Relaxed point defects in NbAgCu2Te4 (P-42m)

Each is one defect in a periodic cell, named by the atoms that it adds and removes. Nearby atoms may have rearranged, and its site needn't be the most stable one. Unless it was free, the lattice is the bulk crystal's, which may come from another functional.

One interstitial H atom (Ag6Cu12HNb6Te24, charge +1), relaxed in r2SCAN:
49
Lattice="5.9988 -5.9988 6.3423 5.9988 -5.9988 -6.3423 5.9988 11.9976 0" pbc="T T T"
H 7.31 -2.884 -5.359
Te 10.449 4.394 -4.882
Te 7.698 -4.579 -4.744
Ag 6.015 -0.012 -3.191
Ag 12.002 -0.002 -3.172
Ag 11.911 5.947 -3.14
Te 10.498 -10.442 -1.459
Te 7.572 -7.568 -1.513
Te 10.455 -4.412 -1.496
Te 7.587 -1.576 -1.508
Te 13.593 -1.566 -1.504
Te 4.454 1.568 -1.521
Te 10.447 1.568 -1.491
Te 7.598 4.423 -1.492
Te 10.415 7.564 -1.489
Te 7.579 10.399 -1.509
Cu 3.035 -0.028 -0.067
Cu 12.049 -8.968 -0.03
Nb 6.01 -5.997 -0.007
Cu 9.003 -5.992 -0.04
Nb 12.02 -5.986 -0.023
Cu 6.007 -3.006 -0.033
Cu 12.038 -3.006 -0.003
Nb 6.023 -0.002 -0.023
Cu 9.029 -0.021 -0.009
Nb 12.022 0 -0.007
Cu 15.015 -0.01 0.012
Cu 6.028 2.984 -0.017
Cu 12.027 2.986 -0.005
Cu 3.033 5.977 -0.007
Nb 6.024 5.987 -0.006
Cu 9.028 5.976 0.018
Cu 6.037 8.966 -0.005
Nb 6.024 11.943 -0.01
Te 10.428 -7.56 1.46
Te 7.59 -4.418 1.465
Te 13.598 -4.449 1.479
Te 4.442 -1.578 1.465
Te 10.463 -1.578 1.483
Te 7.594 1.556 1.471
Te 13.597 1.565 1.493
Te 4.462 4.41 1.482
Te 10.469 4.422 1.501
Te 7.595 7.547 1.498
Ag 5.984 0.022 3.139
Ag 6.054 -5.993 3.153
Ag 12.029 -0.01 3.166
Te 7.6 -1.536 4.786
Te 10.455 1.558 4.845

One interstitial H atom (Ag6Cu12HNb6Te24, charge -1), relaxed in r2SCAN:
49
Lattice="5.9988 -5.9988 6.3423 5.9988 -5.9988 -6.3423 5.9988 11.9976 0" pbc="T T T"
Te 7.616 -4.402 -4.764
Te 10.381 4.377 -4.804
Ag 5.999 0.006 -3.168
Ag 12.022 -0.001 -3.159
Ag 11.993 5.973 -3.236
Te 10.446 -4.431 -1.489
Te 7.577 -1.566 -1.49
Te 13.591 -1.554 -1.466
Te 4.444 1.567 -1.47
Te 10.447 1.566 -1.479
Te 16.347 1.616 -1.517
Te 7.578 4.434 -1.485
Te 13.567 4.426 -1.491
Te 10.446 7.547 -1.494
Te 7.622 10.351 -1.502
Cu 12.014 -9.01 -0.004
Nb 6.011 -6.006 -0.001
Cu 9.018 -6.014 -0.007
Nb 12.008 -6.01 0.003
Cu 6.019 -3.014 -0.01
Cu 12.023 -3.01 -0.002
Cu 3.016 -0.013 0.026
Nb 6.01 -0.002 0.006
Cu 9.02 -0.016 0.01
Nb 12.012 -0.005 0.014
Cu 15.09 0.005 0.014
Cu 6.028 2.99 0.008
Cu 12.026 2.984 0.017
Cu 3.024 5.989 0.006
Nb 6.017 6.006 0.013
Cu 9.019 5.985 0.016
Cu 6.023 9.079 0.034
Te 10.446 -7.579 1.491
Te 7.586 -4.442 1.486
Te 13.584 -4.443 1.492
Te 4.459 -1.585 1.496
Te 10.449 -1.586 1.503
Te 13.589 1.546 1.503
Te 7.591 1.557 1.502
Te 4.456 4.427 1.502
Te 10.449 4.416 1.498
Te 7.582 7.57 1.496
Ag 6.001 -5.999 3.177
Ag 6.014 -0.009 3.179
Ag 11.997 0.009 3.185
Te 7.589 -1.569 4.861
Te 10.457 1.587 4.883
H 7.109 -4.893 5.186
Nb 6.095 -5.905 6.252

One interstitial H atom (Ag6Cu12HNb6Te24, atomic moments summing to 0.7 μB), loosely relaxed in r2SCAN:
49
Lattice="5.9988 -5.9988 6.3423 5.9988 -5.9988 -6.3423 5.9988 11.9976 0" pbc="T T T"
Te 7.603 -4.428 -4.777
Te 10.411 4.409 -4.819
Ag 6.01 0 -3.173
Ag 12.014 0.005 -3.163
Ag 11.993 5.975 -3.194
Te 7.58 -7.569 -1.485
Te 4.451 -4.439 -1.486
Te 10.449 -4.433 -1.487
Te 7.581 -1.566 -1.49
Te 13.581 -1.569 -1.487
Te 4.448 1.576 -1.494
Te 10.447 1.574 -1.481
Te 16.358 1.578 -1.488
Te 7.592 4.434 -1.488
Te 7.588 10.356 -1.48
Cu 12.033 -9.023 -0.016
Nb 6.023 -5.997 0.006
Cu 9.028 -6.015 0.005
Nb 12.019 -6.006 -0.002
Cu 6.022 -3.004 -0.003
Cu 12.024 -3.01 0.001
Cu 3.002 0.006 -0.012
Nb 6.01 0.004 -0.002
Cu 9.02 -0.01 0.004
Nb 12.015 0.002 0.003
Cu 15.031 -0.025 0.027
Cu 6.027 2.997 -0.005
Cu 12.025 2.992 0.011
Cu 3.029 5.988 0.003
Nb 6.024 6.004 0.004
Cu 9.027 5.986 0.014
Cu 5.994 9.026 0.048
Te 10.461 -7.584 1.489
Te 7.598 -4.432 1.491
Te 13.593 -4.44 1.489
Te 4.447 -1.569 1.484
Te 10.454 -1.576 1.493
Te 7.588 1.564 1.491
Te 13.59 1.562 1.503
Te 4.463 4.426 1.494
Te 10.462 4.427 1.508
Te 7.594 7.566 1.497
Ag 6.026 -5.986 3.189
Ag 6.011 -0.002 3.171
Ag 12.009 0.001 3.18
Te 7.592 -1.566 4.848
Te 10.453 1.576 4.865
H 7.044 -4.892 5.25
Nb 6.063 -5.942 6.292
